Relaxed structures from a DFT study of O at the coincidence interface of Rh(111) with Si-terminated 3C-SiC(111)

They can include metastable forms and reference structures, such as a clean host or a free molecule. Learned potentials proposed many of the starting structures, and made any amorphous part.

A slab (C36ORh84Si36, net moment 1.3 μB), relaxed in r2SCAN with the first 30 atoms held:
157
Lattice="8.0618 4.6545 0 -8.0618 4.6545 0 0 0 36.14" pbc="T T F"
Si -5.377 3.107 14.035
Si -0.003 3.106 14.035
Si 5.372 3.107 14.035
Si -2.696 4.651 14.035
Si 2.679 4.651 14.035
Si 8.054 4.651 14.035
Si -5.374 6.2 14.035
Si 0 6.201 14.035
Si 5.375 6.201 14.035
C -4.483 4.653 14.525
C 0.892 4.653 14.525
C 6.267 4.653 14.525
C 0.892 1.55 14.658
C -1.795 3.102 14.677
C 3.579 3.101 14.677
C -1.795 6.204 14.658
C 3.579 6.204 14.658
C 0.892 7.756 14.677
Rh -3.145 2.312 16.517
Rh -0.436 2.327 16.517
Rh 2.23 2.311 16.517
Rh -7.179 4.664 16.517
Rh -1.804 4.665 16.517
Rh 3.57 4.665 16.517
Rh -3.123 6.982 16.517
Rh -0.457 6.966 16.517
Rh 2.251 6.982 16.517
Rh -4.483 4.653 16.585
Rh 0.892 4.653 16.585
Rh 6.267 4.653 16.585
O 1.474 2.556 5.301
Si -2.677 4.674 6.404
Si -2.668 1.542 6.456
Si 2.462 1.71 6.496
Si 0.247 2.989 6.496
Si -5.397 3.116 6.456
Si 2.707 4.691 6.492
Si -0.008 6.178 6.504
Si -2.712 7.738 6.504
Si -0.012 9.29 6.601
C -1.691 3.095 6.927
C -4.539 4.739 6.923
C 3.556 3.117 7.095
C 0.918 4.64 7.09
C 6.242 4.635 7.097
C -1.799 6.196 7.089
C 3.605 6.247 7.073
C 0.89 7.725 7.102
C 0.839 1.457 7.344
Si -1.759 3.101 8.928
Si -4.5 4.684 8.924
Si 3.57 3.107 9.004
Si 0.902 4.647 8.999
Si 6.255 4.65 9.008
Si -1.797 6.201 8.989
Si 3.587 6.217 8.976
Si 0.896 7.744 9.014
Si 0.873 1.516 9.142
C -3.572 3.13 9.531
C -0.932 1.547 9.646
C 1.784 3.101 9.644
C -6.255 4.626 9.646
C -0.891 4.65 9.591
C 4.467 4.66 9.607
C -3.593 6.205 9.591
C 1.798 6.196 9.608
C -0.903 7.754 9.61
Si -0.919 1.551 11.531
Si -3.581 3.116 11.479
Si 1.788 3.107 11.532
Si -6.258 4.638 11.531
Si -0.896 4.65 11.502
Si 4.473 4.656 11.512
Si -3.591 6.201 11.502
Si 1.792 6.199 11.512
Si -0.901 7.756 11.512
C -2.709 1.567 12.12
C 2.681 1.557 12.126
C -0.013 3.092 12.126
C -8.054 4.651 12.122
C -2.679 4.654 12.11
C 2.696 4.653 12.129
C -0.006 6.212 12.115
C -2.7 7.747 12.115
C 2.69 7.739 12.12
Rh 0.89 1.548 18.67
Rh -1.801 1.562 18.736
Rh -5.837 3.867 18.736
Rh -3.127 3.872 18.736
Rh -0.462 3.867 18.736
Rh 2.248 3.872 18.736
Rh 4.912 3.867 18.735
Rh -4.488 6.217 18.736
Rh -1.797 6.203 18.67
Rh 0.887 6.217 18.737
Rh 3.577 6.203 18.67
Rh -0.44 8.526 18.736
Rh -0.454 0.773 20.903
Rh -4.486 3.097 20.904
Rh -1.798 3.099 20.933
Rh 0.889 3.097 20.904
Rh 3.576 3.099 20.933
Rh -5.831 5.427 20.904
Rh -3.141 5.427 20.903
Rh -0.457 5.426 20.904
Rh 2.233 5.427 20.903
Rh 4.918 5.427 20.904
Rh -1.798 7.752 20.904
Rh 0.889 7.754 20.933
Rh -3.145 2.324 23.107
Rh -0.455 2.321 23.107
Rh 2.23 2.323 23.107
Rh -7.172 4.652 23.108
Rh -4.486 4.65 23.11
Rh -1.798 4.652 23.108
Rh 0.888 4.65 23.11
Rh 3.577 4.652 23.108
Rh 6.263 4.65 23.11
Rh -3.142 6.975 23.107
Rh -0.458 6.978 23.107
Rh 2.232 6.975 23.107
Rh -1.8 1.546 25.315
Rh 0.887 1.547 25.309
Rh -5.831 3.874 25.315
Rh -3.145 3.874 25.315
Rh -0.457 3.874 25.315
Rh 2.229 3.873 25.315
Rh 4.918 3.874 25.315
Rh -4.487 6.2 25.315
Rh -1.8 6.201 25.309
Rh 0.887 6.2 25.315
Rh 3.574 6.201 25.309
Rh -0.458 8.528 25.315
Rh -0.455 0.771 27.492
Rh -4.487 3.098 27.493
Rh -1.8 3.098 27.494
Rh 0.887 3.098 27.493
Rh 3.575 3.098 27.494
Rh -5.831 5.426 27.492
Rh -3.142 5.426 27.492
Rh -0.457 5.426 27.492
Rh 2.232 5.426 27.492
Rh 4.918 5.426 27.492
Rh -1.8 7.752 27.493
Rh 0.888 7.753 27.494
Rh -3.147 2.32 29.646
Rh -0.458 2.32 29.646
Rh 2.227 2.32 29.646
Rh -7.178 4.65 29.646
Rh -4.489 4.648 29.646
Rh -1.803 4.65 29.646
Rh 0.885 4.648 29.646
Rh 3.571 4.65 29.646
Rh 6.26 4.648 29.646
Rh -3.145 6.975 29.646
Rh -0.46 6.974 29.646
Rh 2.23 6.975 29.646

A slab (C36ORh84Si36, net moment 0.5 μB), relaxed in r2SCAN with the first 30 atoms held:
157
Lattice="8.0618 4.6545 0 -8.0618 4.6545 0 0 0 36.14" pbc="T T F"
Si -5.377 3.107 14.035
Si -0.003 3.106 14.035
Si 5.372 3.107 14.035
Si -2.696 4.651 14.035
Si 2.679 4.651 14.035
Si 8.054 4.651 14.035
Si -5.374 6.2 14.035
Si 0 6.201 14.035
Si 5.375 6.201 14.035
C -4.483 4.653 14.525
C 0.892 4.653 14.525
C 6.267 4.653 14.525
C 0.892 1.55 14.658
C -1.795 3.102 14.677
C 3.579 3.101 14.677
C -1.795 6.204 14.658
C 3.579 6.204 14.658
C 0.892 7.756 14.677
Rh -3.145 2.312 16.517
Rh -0.436 2.327 16.517
Rh 2.23 2.311 16.517
Rh -7.179 4.664 16.517
Rh -1.804 4.665 16.517
Rh 3.57 4.665 16.517
Rh -3.123 6.982 16.517
Rh -0.457 6.966 16.517
Rh 2.251 6.982 16.517
Rh -4.483 4.653 16.585
Rh 0.892 4.653 16.585
Rh 6.267 4.653 16.585
O -3.588 6.225 5.466
Si 0.015 3.134 6.391
Si 5.332 6.205 6.39
Si 0.016 9.273 6.391
Si 2.678 4.665 6.512
Si 0.01 6.205 6.511
Si 2.676 7.743 6.509
Si -2.785 4.82 6.574
Si -5.182 6.21 6.568
Si -2.795 7.583 6.564
C 0.966 1.551 6.91
C -1.832 3.166 6.916
C 6.228 4.588 6.907
C 0.891 4.652 7.086
C 3.582 6.205 7.089
C 0.892 7.757 7.091
C 3.553 3.148 7.201
C -4.507 4.612 7.186
C -1.745 6.205 7.195
Si 0.92 1.55 8.926
Si -1.809 3.127 8.929
Si 6.253 4.629 8.922
Si 0.891 4.651 8.996
Si 3.582 6.205 9
Si 0.891 7.758 9
Si 3.57 3.118 9.076
Si -4.492 4.638 9.067
Si -1.777 6.205 9.073
C -0.901 1.548 9.474
C -3.577 3.096 9.603
C 1.773 3.098 9.604
C -0.895 4.64 9.604
C -6.284 4.66 9.602
C 4.49 4.662 9.604
C -3.588 6.202 9.633
C 1.787 6.202 9.598
C -0.9 7.772 9.603
Si -0.901 1.547 11.474
Si -3.58 3.1 11.517
Si 1.778 3.099 11.518
Si -0.897 4.644 11.518
Si -6.279 4.658 11.517
Si 4.486 4.657 11.518
Si -3.588 6.201 11.538
Si 1.787 6.202 11.512
Si -0.902 7.767 11.518
C 0.002 0.006 12.099
C -2.685 1.559 12.1
C 2.676 1.56 12.114
C -0.015 3.084 12.1
C -2.679 4.649 12.114
C 2.695 4.65 12.103
C -0.01 6.214 12.103
C -2.695 7.75 12.114
C 2.679 7.749 12.103
Rh 0.891 1.549 18.669
Rh -1.8 1.563 18.736
Rh -5.835 3.867 18.736
Rh -3.125 3.873 18.736
Rh -0.461 3.867 18.736
Rh 2.249 3.872 18.736
Rh 4.914 3.867 18.736
Rh -4.487 6.217 18.736
Rh -1.796 6.203 18.669
Rh 0.888 6.217 18.737
Rh 3.578 6.203 18.669
Rh -0.438 8.527 18.737
Rh -0.451 0.774 20.903
Rh -4.483 3.098 20.904
Rh -1.795 3.1 20.934
Rh 0.892 3.098 20.904
Rh 3.579 3.1 20.934
Rh -5.828 5.428 20.904
Rh -3.138 5.428 20.903
Rh -0.454 5.428 20.904
Rh 2.236 5.428 20.903
Rh 4.92 5.428 20.904
Rh -1.795 7.753 20.904
Rh 0.892 7.755 20.934
Rh -3.141 2.325 23.107
Rh -0.451 2.322 23.107
Rh 2.233 2.325 23.107
Rh -7.168 4.653 23.108
Rh -4.482 4.651 23.11
Rh -1.793 4.653 23.108
Rh 0.892 4.651 23.11
Rh 3.581 4.653 23.108
Rh 6.267 4.652 23.11
Rh -3.138 6.976 23.107
Rh -0.454 6.979 23.107
Rh 2.236 6.976 23.107
Rh -1.795 1.547 25.315
Rh 0.892 1.548 25.309
Rh -5.826 3.876 25.315
Rh -3.14 3.875 25.315
Rh -0.452 3.876 25.315
Rh 2.234 3.875 25.315
Rh 4.923 3.876 25.315
Rh -4.482 6.202 25.315
Rh -1.795 6.203 25.309
Rh 0.892 6.202 25.315
Rh 3.579 6.203 25.309
Rh -0.453 8.53 25.315
Rh -0.449 0.773 27.492
Rh -4.482 3.099 27.493
Rh -1.794 3.1 27.494
Rh 0.893 3.099 27.493
Rh 3.58 3.1 27.493
Rh -5.825 5.428 27.493
Rh -3.137 5.427 27.492
Rh -0.451 5.428 27.493
Rh 2.238 5.428 27.492
Rh 4.924 5.428 27.493
Rh -1.795 7.754 27.493
Rh 0.893 7.754 27.494
Rh -3.142 2.322 29.646
Rh -0.452 2.322 29.646
Rh 2.233 2.322 29.646
Rh -7.172 4.651 29.646
Rh -4.484 4.65 29.646
Rh -1.797 4.651 29.646
Rh 0.891 4.65 29.646
Rh 3.577 4.651 29.646
Rh 6.265 4.65 29.646
Rh -3.139 6.977 29.646
Rh -0.454 6.976 29.646
Rh 2.235 6.977 29.646

A slab (C36ORh84Si36, net moment 0.2 μB), relaxed in r2SCAN with the first 30 atoms held:
157
Lattice="8.0618 4.6545 0 -8.0618 4.6545 0 0 0 36.14" pbc="T T F"
Si -5.377 3.107 14.035
Si -0.003 3.106 14.035
Si 5.372 3.107 14.035
Si -2.696 4.651 14.035
Si 2.679 4.651 14.035
Si 8.054 4.651 14.035
Si -5.374 6.2 14.035
Si 0 6.201 14.035
Si 5.375 6.201 14.035
C -4.483 4.653 14.525
C 0.892 4.653 14.525
C 6.267 4.653 14.525
C 0.892 1.55 14.658
C -1.795 3.102 14.677
C 3.579 3.101 14.677
C -1.795 6.204 14.658
C 3.579 6.204 14.658
C 0.892 7.756 14.677
Rh -3.145 2.312 16.517
Rh -0.436 2.327 16.517
Rh 2.23 2.311 16.517
Rh -7.179 4.664 16.517
Rh -1.804 4.665 16.517
Rh 3.57 4.665 16.517
Rh -3.123 6.982 16.517
Rh -0.457 6.966 16.517
Rh 2.251 6.982 16.517
Rh -4.483 4.653 16.585
Rh 0.892 4.653 16.585
Rh 6.267 4.653 16.585
O -0.069 3.114 4.796
Si 0.002 3.11 6.343
Si 0.008 0.022 6.526
Si -2.696 1.556 6.481
Si 2.657 1.567 6.478
Si 5.359 3.118 6.465
Si 2.66 4.654 6.519
Si 0.026 6.186 6.48
Si 2.678 7.737 6.48
Si -2.672 4.635 6.795
C -4.476 4.655 7.048
C -1.792 6.205 7.049
C 0.887 1.569 7.1
C -1.787 3.093 7.103
C 3.575 3.104 7.077
C 0.882 4.642 7.102
C 6.269 4.657 7.073
C 3.576 6.201 7.092
C 0.891 7.76 7.087
Si 0.894 1.557 8.985
Si -1.792 3.092 9.02
Si 3.573 3.106 8.99
Si -4.485 4.651 9.011
Si 0.894 4.652 8.987
Si 6.265 4.657 8.983
Si -1.789 6.206 9.014
Si 3.575 6.202 8.998
Si 0.896 7.753 8.993
C -0.897 1.543 9.609
C -3.591 3.101 9.615
C 1.787 3.105 9.611
C -6.271 4.655 9.602
C -0.897 4.653 9.614
C 4.479 4.652 9.603
C -3.588 6.205 9.602
C 1.785 6.202 9.611
C -0.9 7.76 9.598
Si -0.9 1.547 11.512
Si -3.591 3.102 11.518
Si 1.787 3.104 11.51
Si -6.269 4.653 11.511
Si -0.896 4.653 11.517
Si 4.477 4.653 11.509
Si -3.588 6.203 11.514
Si 1.787 6.202 11.512
Si -0.901 7.757 11.511
C -2.695 1.559 12.119
C 2.679 1.56 12.118
C -0.01 3.091 12.119
C -8.054 4.651 12.114
C -2.681 4.652 12.119
C 2.695 4.652 12.119
C -0.009 6.215 12.12
C -2.697 7.747 12.117
C 2.676 7.747 12.121
Rh 0.89 1.548 18.67
Rh -1.801 1.562 18.736
Rh -5.837 3.867 18.736
Rh -3.127 3.872 18.736
Rh -0.462 3.867 18.735
Rh 2.248 3.872 18.736
Rh 4.912 3.867 18.735
Rh -4.488 6.217 18.736
Rh -1.797 6.203 18.67
Rh 0.887 6.217 18.736
Rh 3.577 6.203 18.67
Rh -0.44 8.526 18.736
Rh -0.454 0.773 20.903
Rh -4.486 3.097 20.904
Rh -1.798 3.099 20.933
Rh 0.889 3.097 20.904
Rh 3.576 3.099 20.933
Rh -5.831 5.427 20.904
Rh -3.141 5.427 20.903
Rh -0.457 5.427 20.904
Rh 2.233 5.427 20.903
Rh 4.918 5.427 20.904
Rh -1.798 7.752 20.903
Rh 0.889 7.754 20.933
Rh -3.145 2.323 23.107
Rh -0.455 2.321 23.107
Rh 2.23 2.323 23.107
Rh -7.172 4.652 23.107
Rh -4.486 4.65 23.11
Rh -1.798 4.652 23.107
Rh 0.888 4.65 23.11
Rh 3.577 4.652 23.107
Rh 6.263 4.65 23.11
Rh -3.142 6.975 23.107
Rh -0.458 6.978 23.107
Rh 2.232 6.975 23.107
Rh -1.8 1.546 25.315
Rh 0.887 1.547 25.309
Rh -5.831 3.874 25.315
Rh -3.145 3.873 25.315
Rh -0.457 3.874 25.315
Rh 2.23 3.873 25.315
Rh 4.918 3.874 25.315
Rh -4.487 6.2 25.315
Rh -1.8 6.201 25.309
Rh 0.887 6.2 25.315
Rh 3.574 6.201 25.309
Rh -0.458 8.528 25.315
Rh -0.455 0.771 27.492
Rh -4.487 3.098 27.492
Rh -1.8 3.098 27.493
Rh 0.887 3.097 27.492
Rh 3.575 3.098 27.493
Rh -5.831 5.426 27.492
Rh -3.142 5.426 27.492
Rh -0.456 5.426 27.492
Rh 2.232 5.426 27.492
Rh 4.918 5.426 27.492
Rh -1.8 7.752 27.492
Rh 0.888 7.753 27.493
Rh -3.147 2.32 29.646
Rh -0.457 2.32 29.646
Rh 2.228 2.32 29.646
Rh -7.177 4.649 29.645
Rh -4.489 4.648 29.645
Rh -1.803 4.649 29.645
Rh 0.885 4.648 29.645
Rh 3.572 4.649 29.645
Rh 6.26 4.648 29.645
Rh -3.145 6.975 29.646
Rh -0.46 6.974 29.646
Rh 2.23 6.975 29.646

A slab (C36ORh84Si36, net moment 6.5 μB), relaxed in r2SCAN with the first 30 atoms held:
157
Lattice="8.0618 4.6545 0 -8.0618 4.6545 0 0 0 36.14" pbc="T T F"
Si -5.377 3.107 14.035
Si -0.003 3.106 14.035
Si 5.372 3.107 14.035
Si -2.696 4.651 14.035
Si 2.679 4.651 14.035
Si 8.054 4.651 14.035
Si -5.374 6.2 14.035
Si 0 6.201 14.035
Si 5.375 6.201 14.035
C -4.483 4.653 14.525
C 0.892 4.653 14.525
C 6.267 4.653 14.525
C 0.892 1.55 14.658
C -1.795 3.102 14.677
C 3.579 3.101 14.677
C -1.795 6.204 14.658
C 3.579 6.204 14.658
C 0.892 7.756 14.677
Rh -3.145 2.312 16.517
Rh -0.436 2.327 16.517
Rh 2.23 2.311 16.517
Rh -7.179 4.664 16.517
Rh -1.804 4.665 16.517
Rh 3.57 4.665 16.517
Rh -3.123 6.982 16.517
Rh -0.457 6.966 16.517
Rh 2.251 6.982 16.517
Rh -4.483 4.653 16.585
Rh 0.892 4.653 16.585
Rh 6.267 4.653 16.585
Si 2.683 1.55 6.496
Si -0.004 3.1 6.496
Si 5.37 3.1 6.496
Si -2.69 4.652 6.496
Si 2.684 4.652 6.496
Si 8.059 4.652 6.496
Si -0.004 6.205 6.496
Si 5.37 6.205 6.496
Si 2.683 7.755 6.496
C 0.892 1.549 7.093
C -1.795 3.101 7.094
C 3.579 3.101 7.094
C -4.482 4.653 7.089
C 0.892 4.652 7.089
C 6.267 4.653 7.089
C -1.795 6.204 7.093
C 3.579 6.204 7.093
C 0.892 7.755 7.094
Si 0.892 1.55 9.001
Si -1.795 3.101 9.002
Si 3.579 3.101 9.002
Si -4.482 4.653 8.996
Si 0.892 4.652 8.996
Si 6.267 4.653 8.996
Si -1.795 6.204 9.001
Si 3.579 6.204 9.001
Si 0.892 7.755 9.002
C -0.901 1.547 9.61
C -3.588 3.103 9.61
C 1.786 3.103 9.61
C -6.271 4.653 9.61
C -0.896 4.653 9.61
C 4.478 4.653 9.61
C -3.588 6.201 9.61
C 1.787 6.201 9.61
C -0.901 7.758 9.61
Si -0.9 1.547 11.513
Si -3.588 3.103 11.512
Si 1.786 3.103 11.513
Si -6.271 4.653 11.513
Si -0.897 4.653 11.513
Si 4.478 4.653 11.513
Si -3.588 6.202 11.513
Si 1.787 6.202 11.513
Si -0.901 7.758 11.512
C -2.696 1.56 12.121
C 2.679 1.56 12.121
C -0.01 3.092 12.121
C -8.054 4.652 12.121
C -2.68 4.651 12.121
C 2.695 4.652 12.121
C -0.009 6.214 12.121
C -2.697 7.746 12.121
C 2.677 7.746 12.121
Rh 0.89 1.548 18.67
Rh -1.8 1.562 18.736
Rh -5.838 3.867 18.736
Rh -3.127 3.872 18.737
Rh -0.462 3.866 18.735
Rh 2.247 3.871 18.737
Rh 4.913 3.867 18.735
Rh -4.488 6.217 18.737
Rh -1.797 6.203 18.671
Rh 0.887 6.217 18.737
Rh 3.577 6.203 18.67
Rh -0.439 8.526 18.736
Rh -0.454 0.773 20.9
Rh -4.485 3.097 20.902
Rh -1.798 3.1 20.935
Rh 0.889 3.099 20.905
Rh 3.577 3.1 20.931
Rh -5.83 5.426 20.905
Rh -3.141 5.427 20.902
Rh -0.457 5.427 20.902
Rh 2.233 5.427 20.902
Rh 4.917 5.426 20.905
Rh -1.799 7.752 20.905
Rh 0.89 7.754 20.935
Rh -3.142 2.322 23.107
Rh -0.455 2.32 23.106
Rh 2.228 2.322 23.107
Rh -7.173 4.652 23.106
Rh -4.486 4.65 23.111
Rh -1.797 4.652 23.108
Rh 0.888 4.65 23.111
Rh 3.577 4.651 23.108
Rh 6.264 4.651 23.108
Rh -3.142 6.976 23.108
Rh -0.457 6.981 23.107
Rh 2.233 6.975 23.108
Rh -1.805 1.549 25.313
Rh 0.893 1.55 25.307
Rh -5.832 3.874 25.319
Rh -3.147 3.877 25.311
Rh -0.457 3.873 25.318
Rh 2.232 3.877 25.311
Rh 4.919 3.875 25.318
Rh -4.483 6.201 25.311
Rh -1.802 6.197 25.305
Rh 0.889 6.196 25.311
Rh 3.57 6.202 25.305
Rh -0.457 8.522 25.313
Rh -0.455 0.771 27.451
Rh -4.491 3.101 27.481
Rh -1.796 3.089 27.499
Rh 0.884 3.087 27.501
Rh 3.58 3.101 27.481
Rh -5.842 5.429 27.5
Rh -3.143 5.426 27.492
Rh -0.456 5.421 27.481
Rh 2.232 5.425 27.492
Rh 4.929 5.429 27.499
Rh -1.793 7.76 27.499
Rh 0.881 7.76 27.499
Rh -3.188 2.344 29.634
Rh 2.269 2.344 29.635
Rh -1.808 4.644 29.643
Rh 0.892 4.643 29.645
Rh -4.49 4.657 29.645
Rh 3.575 4.658 29.645
Rh -0.46 6.927 29.635
Rh -3.136 6.973 29.645
Rh 2.222 6.973 29.643
Rh -0.46 2.366 29.721
Rh -7.139 4.625 29.721
Rh 6.227 4.63 29.717
O -0.455 0.772 30.887

A slab (C36ORh83Si36, net moment 1.3 μB), relaxed in r2SCAN with the first 30 atoms held:
156
Lattice="8.0618 4.6545 0 -8.0618 4.6545 0 0 0 36.14" pbc="T T F"
Si -5.377 3.107 14.035
Si -0.003 3.106 14.035
Si 5.372 3.107 14.035
Si -2.696 4.651 14.035
Si 2.679 4.651 14.035
Si 8.054 4.651 14.035
Si -5.374 6.2 14.035
Si 0 6.201 14.035
Si 5.375 6.201 14.035
C -4.483 4.653 14.525
C 0.892 4.653 14.525
C 6.267 4.653 14.525
C 0.892 1.55 14.658
C -1.795 3.102 14.677
C 3.579 3.101 14.677
C -1.795 6.204 14.658
C 3.579 6.204 14.658
C 0.892 7.756 14.677
Rh -3.145 2.312 16.517
Rh -0.436 2.327 16.517
Rh 2.23 2.311 16.517
Rh -7.179 4.664 16.517
Rh -1.804 4.665 16.517
Rh 3.57 4.665 16.517
Rh -3.123 6.982 16.517
Rh -0.457 6.966 16.517
Rh 2.251 6.982 16.517
Rh -4.483 4.653 16.585
Rh 0.892 4.653 16.585
Rh 6.267 4.653 16.585
O 2.621 1.551 4.796
Si -5.372 6.198 6.343
Si -2.697 1.569 6.48
Si -5.349 3.119 6.481
Si -0.01 3.094 6.483
Si 2.695 4.629 6.533
Si -2.714 4.651 6.512
Si -0.016 6.188 6.466
Si -2.718 7.738 6.481
Si 0.014 0.016 6.796
C 6.272 4.651 7.048
C 0.895 7.755 7.049
C 0.9 1.558 7.102
C -1.799 3.104 7.093
C 3.574 3.082 7.102
C 0.894 4.648 7.072
C -4.492 4.664 7.101
C -1.8 6.201 7.077
C 3.578 6.2 7.086
Si 0.895 1.559 9.019
Si -1.8 3.103 8.998
Si 3.582 3.094 8.987
Si 0.891 4.649 8.984
Si -4.481 4.654 8.986
Si 6.264 4.654 9.011
Si -1.802 6.2 8.99
Si 3.583 6.207 8.993
Si 0.898 7.754 9.015
C -0.903 1.549 9.615
C -3.59 3.104 9.611
C 1.789 3.108 9.61
C -6.271 4.653 9.614
C -0.896 4.654 9.603
C 4.478 4.652 9.603
C -3.587 6.2 9.611
C 1.787 6.2 9.598
C -0.901 7.755 9.602
Si -0.903 1.549 11.518
Si -3.589 3.103 11.512
Si 1.786 3.104 11.513
Si -6.271 4.653 11.516
Si -0.897 4.653 11.51
Si 4.48 4.654 11.512
Si -3.587 6.201 11.511
Si 1.786 6.203 11.511
Si -0.902 7.757 11.514
C -2.697 1.56 12.122
C 2.679 1.56 12.119
C -0.01 3.093 12.12
C -8.055 4.651 12.12
C -2.679 4.651 12.12
C 2.695 4.653 12.114
C -0.008 6.214 12.117
C -2.697 7.747 12.119
C 2.677 7.746 12.12
Rh 0.891 1.549 18.669
Rh -1.801 1.562 18.737
Rh -5.837 3.866 18.736
Rh -3.127 3.872 18.738
Rh -0.463 3.867 18.735
Rh 2.248 3.871 18.735
Rh 4.912 3.867 18.735
Rh -4.489 6.217 18.735
Rh -1.798 6.203 18.671
Rh 0.887 6.217 18.738
Rh 3.577 6.203 18.671
Rh -0.44 8.527 18.737
Rh -0.457 0.771 20.905
Rh -4.486 3.099 20.904
Rh -1.797 3.1 20.933
Rh 0.889 3.097 20.901
Rh 3.575 3.099 20.93
Rh -5.831 5.428 20.901
Rh -3.139 5.426 20.904
Rh -0.456 5.426 20.904
Rh 2.233 5.43 20.904
Rh 4.917 5.426 20.904
Rh -1.799 7.752 20.904
Rh 0.89 7.755 20.934
Rh -3.145 2.324 23.105
Rh -0.454 2.32 23.104
Rh 2.229 2.324 23.111
Rh -1.794 4.649 23.116
Rh 0.89 4.649 23.107
Rh 6.258 4.648 23.118
Rh -7.173 4.654 23.105
Rh -4.486 4.653 23.107
Rh 3.575 4.651 23.104
Rh -3.144 6.974 23.104
Rh -0.458 6.978 23.104
Rh 2.231 6.98 23.115
Rh -1.799 1.55 25.316
Rh 0.89 1.549 25.31
Rh -5.832 3.873 25.306
Rh -3.149 3.873 25.316
Rh -0.458 3.875 25.306
Rh 2.23 3.871 25.316
Rh 4.919 3.875 25.307
Rh -4.49 6.202 25.316
Rh -1.802 6.206 25.308
Rh 0.885 6.197 25.316
Rh 3.577 6.198 25.308
Rh -0.454 8.528 25.316
Rh -0.444 0.778 27.485
Rh -4.496 3.097 27.485
Rh -1.797 3.106 27.486
Rh 0.915 3.081 27.525
Rh 3.545 3.082 27.526
Rh -3.154 5.433 27.486
Rh -0.463 5.42 27.484
Rh 2.232 5.412 27.486
Rh 4.921 5.421 27.484
Rh -5.832 5.46 27.525
Rh -1.804 7.759 27.485
Rh 0.895 7.752 27.486
Rh -3.146 2.321 29.645
Rh -0.46 2.323 29.617
Rh -7.177 4.647 29.617
Rh -4.489 4.642 29.615
Rh -1.803 4.651 29.641
Rh 0.879 4.653 29.615
Rh 3.579 4.653 29.617
Rh 6.261 4.65 29.639
Rh -3.139 6.981 29.617
Rh -0.459 6.975 29.645
Rh 2.23 6.975 29.641
